Relaxed structures from a DFT study of one Ti atom on free-standing monolayer 1H-MoS2 with two S vacancies, one in each face and as close as they can be, at 6% biaxial tension

They can include metastable forms and reference structures, such as a clean host or a free molecule. Learned potentials proposed many of the starting structures, and made any amorphous part.

A slab (Mo27S52Ti, net moment 2 μB), relaxed in r2SCAN+rVV10:
80
Lattice="15.1323 8.7367 0 -15.1323 8.7367 0 0 0 17" pbc="T T F"
S -1.65 3.065 6.93
S 1.827 14.513 6.93
S -5.045 2.921 7.023
S -10.04 5.818 7.032
S -6.713 5.834 7.027
S 3.371 5.824 7.045
S 6.723 5.818 7.043
S 10.062 5.81 7.024
S -3.367 5.893 7.006
S 0.018 5.872 7.032
S -8.405 8.746 7.045
S 1.696 8.745 7.027
S 5.063 8.724 7.035
S 8.4 8.743 7.037
S 11.687 8.724 6.979
S -5.048 8.76 7.035
S -1.679 8.763 7.026
S -3.364 11.64 7.036
S 0.006 11.644 7.022
S 3.419 11.612 7.006
S 6.749 11.639 7.026
S -6.734 11.651 7.043
S -1.738 14.495 6.977
S 1.673 2.895 7.057
S 5.034 2.907 7.063
S -11.791 8.741 7.058
Mo -1.874 1.143 8.394
Mo 0.048 15.276 8.391
Mo -6.714 3.89 8.528
Mo -0.004 3.922 8.513
Mo -3.361 3.955 8.484
Mo -8.381 6.798 8.535
Mo -5.039 6.819 8.528
Mo -1.681 6.834 8.524
Mo 1.696 6.818 8.535
Mo 5.051 6.794 8.545
Mo 8.404 6.796 8.538
Mo 11.753 6.786 8.499
Mo -6.725 9.715 8.544
Mo -3.361 9.718 8.539
Mo 0.011 9.715 8.527
Mo 3.386 9.701 8.528
Mo 6.736 9.706 8.539
Mo 10.08 9.713 8.532
Mo -5.046 12.618 8.538
Mo -1.683 12.609 8.531
Mo 1.744 12.587 8.484
Mo 5.077 12.602 8.524
Mo 3.393 15.511 8.512
Mo 1.75 1.014 8.618
Mo 3.356 3.896 8.559
Mo 6.724 3.883 8.551
Mo -10.082 9.697 8.559
S -5.023 2.941 10.006
S 5.041 2.912 10.05
S -1.698 2.957 9.979
S -10.062 5.81 10.019
S -6.707 5.828 10.032
S 3.365 5.841 10.048
S 6.731 5.826 10.046
S 10.094 5.829 10.021
S -3.358 5.859 10.019
S 0 5.857 10.019
S -8.393 8.732 10.048
S -5.041 8.747 10.04
S 5.054 8.736 10.04
S 8.412 8.741 10.038
S 11.836 8.709 10.043
S -1.672 8.756 10.034
S 1.693 8.753 10.031
S 3.394 11.637 10.02
S 6.747 11.649 10.034
S -6.722 11.653 10.046
S -3.358 11.652 10.038
S 0.034 11.654 10.005
S 1.709 14.526 9.978
S -1.676 14.63 10.041
S 1.646 2.94 10.064
S -11.766 8.695 10.064
Ti -0.755 17.035 10.07

A slab (Mo27S52Ti, net moment 2 μB), relaxed in r2SCAN+rVV10:
80
Lattice="15.1323 8.7367 0 -15.1323 8.7367 0 0 0 17" pbc="T T F"
S -5.053 2.922 7.015
S 5.05 2.922 7.014
S -1.665 2.976 6.967
S 1.661 2.974 6.967
S -10.076 5.823 7.03
S -6.724 5.832 7.028
S -3.37 5.849 7.02
S -0.002 5.845 7.029
S 3.367 5.849 7.02
S 6.721 5.832 7.027
S 10.074 5.824 7.03
S -11.727 8.696 6.966
S -8.387 8.738 7.02
S -5.045 8.743 7.031
S -1.686 8.744 7.027
S 1.683 8.743 7.027
S 5.042 8.742 7.031
S 8.385 8.738 7.02
S 11.725 8.698 6.967
S -3.378 11.641 7.019
S -0.001 11.646 7.012
S 3.376 11.64 7.019
S -6.726 11.652 7.027
S 6.724 11.652 7.028
S -1.742 14.557 6.967
S 1.742 14.555 6.966
Mo -1.777 1.029 8.391
Mo 1.773 1.026 8.386
Mo 0.001 15.436 8.381
Mo -6.727 3.889 8.525
Mo -3.365 3.902 8.502
Mo -0.003 3.88 8.509
Mo 3.362 3.901 8.501
Mo 6.725 3.889 8.524
Mo -11.777 6.806 8.51
Mo -8.402 6.802 8.529
Mo -5.044 6.803 8.532
Mo -1.686 6.806 8.528
Mo 1.683 6.805 8.528
Mo 5.041 6.802 8.531
Mo 8.4 6.802 8.529
Mo 11.775 6.807 8.51
Mo -10.076 9.707 8.501
Mo -6.725 9.712 8.531
Mo -3.365 9.714 8.531
Mo -0.001 9.713 8.523
Mo 3.363 9.713 8.531
Mo 6.723 9.712 8.532
Mo 10.074 9.707 8.502
Mo -5.047 12.621 8.528
Mo -1.692 12.619 8.499
Mo 1.691 12.618 8.499
Mo 5.045 12.62 8.529
Ti 0.001 0.003 9.953
S -5.038 2.914 10.005
S -1.67 2.856 9.993
S 1.666 2.852 9.99
S 5.035 2.914 10.004
S -10.099 5.836 10.018
S -6.725 5.828 10.031
S -3.361 5.825 10.026
S -0.001 5.819 10.017
S 3.358 5.823 10.026
S 6.722 5.827 10.031
S 10.097 5.836 10.018
S -8.414 8.744 10.026
S -5.044 8.743 10.034
S -1.68 8.746 10.03
S 1.677 8.745 10.03
S 5.042 8.742 10.034
S 8.411 8.743 10.027
S -11.832 8.764 9.991
S 11.827 8.763 9.994
S -6.73 11.656 10.03
S -3.358 11.662 10.025
S -0.001 11.664 10.003
S 3.357 11.661 10.026
S 6.727 11.655 10.031
S -1.629 14.613 9.989
S 1.628 14.611 9.989

A slab (Mo27S52Ti), relaxed in r2SCAN+rVV10:
80
Lattice="15.1323 8.7367 0 -15.1323 8.7367 0 0 0 17" pbc="T T F"
Ti -0.001 0.014 7.05
S -5.038 2.923 6.996
S -1.672 2.861 7.01
S 1.667 2.858 7.009
S 5.035 2.923 6.996
S -10.099 5.845 6.981
S -6.726 5.837 6.969
S -3.362 5.833 6.973
S -0.002 5.827 6.981
S 3.358 5.831 6.974
S 6.724 5.836 6.969
S 10.098 5.846 6.982
S -11.834 8.774 7.008
S -8.415 8.753 6.973
S -5.045 8.752 6.966
S -1.68 8.754 6.969
S 1.678 8.754 6.969
S 5.043 8.751 6.966
S 8.414 8.753 6.974
S 11.834 8.777 7.01
S -6.73 11.665 6.969
S -3.359 11.671 6.974
S -0.001 11.673 6.996
S 3.357 11.67 6.973
S 6.728 11.664 6.969
S -1.629 14.621 7.01
S 1.628 14.62 7.009
Mo -6.728 3.899 8.476
Mo -3.366 3.912 8.5
Mo -0.002 3.888 8.489
Mo 3.362 3.909 8.499
Mo 6.725 3.898 8.476
Mo -11.779 6.815 8.488
Mo -8.403 6.811 8.471
Mo -5.045 6.812 8.468
Mo -1.686 6.814 8.471
Mo 1.683 6.813 8.471
Mo 5.042 6.811 8.468
Mo 8.401 6.811 8.471
Mo 11.778 6.816 8.49
Mo -10.078 9.718 8.499
Mo -6.726 9.722 8.468
Mo -3.365 9.723 8.468
Mo -0.001 9.722 8.476
Mo 3.363 9.722 8.468
Mo 6.724 9.721 8.468
Mo 10.076 9.718 8.5
Mo -5.046 12.631 8.471
Mo -1.692 12.628 8.499
Mo 1.69 12.627 8.499
Mo 5.045 12.63 8.471
Mo -1.771 1.039 8.617
Mo 1.77 1.034 8.613
Mo 0.001 15.445 8.616
S -5.054 2.932 9.987
S 5.051 2.932 9.987
S -1.665 2.987 10.034
S 1.658 2.981 10.032
S -10.078 5.833 9.969
S -6.725 5.842 9.972
S 6.722 5.842 9.972
S 10.076 5.833 9.97
S -3.37 5.86 9.98
S -0.002 5.852 9.969
S 3.366 5.857 9.98
S -11.731 8.706 10.032
S -8.389 8.747 9.98
S 8.387 8.747 9.981
S 11.729 8.707 10.034
S -5.045 8.752 9.969
S -1.686 8.752 9.972
S 1.683 8.752 9.972
S 5.043 8.751 9.969
S 3.375 11.649 9.98
S -6.725 11.661 9.972
S -3.377 11.65 9.98
S -0.001 11.655 9.986
S 6.723 11.661 9.972
S -1.741 14.565 10.033
S 1.741 14.564 10.033

A slab (Mo27S52Ti), relaxed in r2SCAN+rVV10:
80
Lattice="15.1323 8.7367 0 -15.1323 8.7367 0 0 0 17" pbc="T T F"
S 1.98 14.468 6.677
S -11.642 8.752 6.787
S -1.691 2.865 6.904
S 1.703 2.854 6.876
S 5.054 2.937 6.9
S -9.96 5.809 6.865
S -6.682 5.794 6.915
S -3.352 5.811 6.907
S -0.001 5.789 6.914
S 3.338 5.829 6.908
S 6.681 5.831 6.929
S -8.339 8.729 6.888
S -5.026 8.721 6.908
S -1.672 8.734 6.921
S 1.666 8.743 6.926
S 5.027 8.736 6.935
S -6.733 11.649 6.927
S 3.379 11.615 6.911
S 6.735 11.629 6.936
S 10.033 5.822 6.992
S 8.376 8.74 6.975
S 11.677 8.686 6.993
S 10.081 11.611 6.962
S -3.368 11.676 6.983
S -0.052 11.702 6.953
S -1.501 14.837 7.455
Mo 0.684 16.235 7.673
Mo -11.633 6.837 8.295
Mo -13.254 9.633 8.337
Mo -0.002 3.813 8.391
Mo -3.367 3.885 8.418
Mo 3.356 3.886 8.405
Mo 6.702 3.881 8.419
Mo -8.349 6.787 8.401
Mo -5.021 6.78 8.414
Mo -1.678 6.777 8.409
Mo 1.666 6.785 8.414
Mo 4.999 6.793 8.429
Mo -10.012 9.719 8.378
Mo -6.706 9.691 8.41
Mo -3.372 9.676 8.425
Mo -0.009 9.721 8.43
Mo 3.351 9.701 8.427
Mo 13.292 9.689 8.432
Mo 1.699 12.619 8.365
Mo 5.057 12.627 8.409
Mo 8.412 12.609 8.441
Mo 8.319 6.787 8.463
Mo 6.694 9.704 8.455
Mo 10.043 9.695 8.501
Mo -5.098 12.603 8.46
Mo -1.741 12.594 8.544
Mo 11.589 6.786 8.603
Ti -0.808 16.059 9.547
S 1.469 14.874 9.552
S 1.671 2.835 9.883
S -1.683 2.875 9.906
S 5.032 2.908 9.898
S -10.065 5.843 9.88
S -6.698 5.821 9.924
S -3.345 5.817 9.92
S -0.004 5.771 9.892
S 3.325 5.811 9.921
S 6.645 5.807 9.941
S -11.678 8.731 9.876
S -8.369 8.729 9.902
S -5.038 8.707 9.92
S -1.677 8.715 9.917
S 1.662 8.729 9.92
S 5.005 8.732 9.943
S -6.769 11.616 9.93
S 0.022 11.671 9.937
S 3.345 11.688 9.897
S 6.708 11.661 9.936
S -5.045 2.931 9.95
S 9.893 5.785 10.006
S 8.34 8.733 9.976
S -3.436 11.554 9.958
S 11.771 8.721 10.076
S -2.155 14.302 10.323

A slab (Mo27S52Ti, net moment 2 μB), relaxed in r2SCAN+rVV10:
80
Lattice="15.1323 8.7367 0 -15.1323 8.7367 0 0 0 17" pbc="T T F"
S 9.743 5.661 6.936
S -11.584 8.788 6.949
S -2.15 14.304 6.909
S 1.738 2.936 6.985
S 5.032 2.938 7
S -1.586 2.961 6.977
S -9.986 5.82 6.985
S -6.663 5.751 6.995
S -3.32 5.802 6.999
S 6.587 5.826 6.993
S 0.031 5.863 7.004
S 3.324 5.891 6.989
S -5.051 8.645 6.989
S -8.345 8.678 6.987
S -1.668 8.739 7.005
S 8.421 8.719 7.011
S 1.673 8.819 7.002
S 5.026 8.793 7.004
S -6.84 11.547 6.992
S -3.518 11.507 7.006
S 6.761 11.637 7.004
S 10.164 11.57 7.012
S -0.047 11.743 7.028
S 3.348 11.744 7.019
S 1.769 14.817 6.996
S 11.94 8.589 7.052
Mo -1.572 1.134 8.501
Mo -3.304 3.873 8.501
Mo 0.066 3.914 8.501
Mo 6.657 3.871 8.501
Mo 3.371 3.959 8.501
Mo -8.327 6.747 8.501
Mo -5.012 6.734 8.501
Mo -1.656 6.799 8.501
Mo 4.971 6.845 8.5
Mo 8.241 6.752 8.5
Mo -11.579 6.878 8.501
Mo 1.678 6.867 8.501
Mo -6.727 9.62 8.501
Mo -3.412 9.612 8.5
Mo 10.16 9.621 8.5
Mo -13.143 9.747 8.501
Mo -9.96 9.726 8.501
Mo 6.735 9.711 8.5
Mo -0.01 9.774 8.5
Mo 3.353 9.784 8.5
Mo -5.231 12.502 8.501
Mo -1.889 12.492 8.5
Mo 5.086 12.646 8.5
Mo 8.469 12.562 8.5
Mo 1.684 12.762 8.501
Mo -3.837 15.245 8.5
Ti -1.478 15.886 8.5
Mo 0.726 16.416 8.5
S 11.94 8.588 9.949
S 1.738 2.936 10.017
S 5.032 2.938 10.002
S -1.586 2.961 10.025
S -9.985 5.82 10.017
S -6.663 5.75 10.006
S -3.32 5.802 10.002
S 6.587 5.827 10.008
S 0.031 5.863 9.998
S 3.324 5.891 10.012
S -5.051 8.645 10.012
S -8.345 8.678 10.015
S -1.668 8.739 9.996
S 8.421 8.719 9.989
S 1.673 8.819 9.999
S 5.026 8.793 9.997
S -6.84 11.548 10.009
S -3.518 11.507 9.995
S 6.761 11.637 9.997
S 10.164 11.57 9.989
S -0.048 11.743 9.973
S 3.348 11.743 9.982
S 1.768 14.817 10.005
S 9.743 5.661 10.065
S -11.583 8.788 10.053
S -2.15 14.304 10.091

A slab (Mo27S52Ti), relaxed in r2SCAN+rVV10:
80
Lattice="15.1323 8.7367 0 -15.1323 8.7367 0 0 0 17" pbc="T T F"
S -2.16 14.299 6.677
S 11.767 8.72 6.924
S -5.05 2.929 7.049
S 9.888 5.783 6.994
S 8.336 8.731 7.024
S -3.441 11.551 7.042
S 1.666 2.832 7.118
S -1.688 2.875 7.094
S 5.026 2.906 7.103
S -10.071 5.841 7.121
S -6.704 5.819 7.076
S -3.351 5.815 7.079
S -0.009 5.769 7.108
S 3.319 5.809 7.079
S 6.64 5.805 7.059
S -11.684 8.729 7.126
S -8.374 8.727 7.099
S -5.044 8.705 7.08
S -1.682 8.712 7.083
S 1.657 8.726 7.08
S 5 8.73 7.057
S -6.775 11.614 7.07
S 0.016 11.668 7.062
S 3.34 11.685 7.102
S 6.703 11.659 7.064
S 1.463 14.872 7.447
Ti -0.814 16.057 7.453
Mo 11.584 6.784 8.395
Mo 8.315 6.785 8.536
Mo 6.689 9.702 8.545
Mo 10.038 9.694 8.499
Mo -5.103 12.601 8.54
Mo -1.746 12.59 8.456
Mo -0.008 3.812 8.609
Mo -3.373 3.883 8.582
Mo 3.351 3.885 8.595
Mo 6.697 3.879 8.581
Mo -8.355 6.785 8.6
Mo -5.027 6.778 8.586
Mo -1.683 6.775 8.591
Mo 1.661 6.783 8.586
Mo 4.994 6.792 8.571
Mo -10.018 9.717 8.623
Mo -6.711 9.688 8.59
Mo -3.377 9.673 8.575
Mo -0.014 9.718 8.57
Mo 3.346 9.699 8.573
Mo 13.288 9.689 8.567
Mo 1.693 12.617 8.634
Mo 5.052 12.625 8.591
Mo 8.406 12.607 8.559
Mo -11.639 6.836 8.706
Mo -13.259 9.63 8.665
Mo 0.677 16.232 9.328
S -1.508 14.833 9.546
S 10.028 5.82 10.008
S 8.372 8.738 10.024
S 11.674 8.685 10.005
S 10.075 11.609 10.037
S -3.373 11.674 10.017
S -0.057 11.699 10.047
S -1.697 2.864 10.096
S 1.697 2.853 10.124
S 5.049 2.936 10.101
S -9.966 5.806 10.136
S -6.687 5.791 10.085
S -3.357 5.809 10.092
S -0.006 5.787 10.087
S 3.333 5.827 10.092
S 6.677 5.829 10.071
S -8.344 8.727 10.112
S -5.032 8.718 10.092
S -1.677 8.731 10.079
S 1.661 8.741 10.074
S 5.023 8.734 10.065
S -6.738 11.646 10.073
S 3.373 11.613 10.089
S 6.73 11.627 10.063
S -11.647 8.751 10.214
S 1.974 14.466 10.323
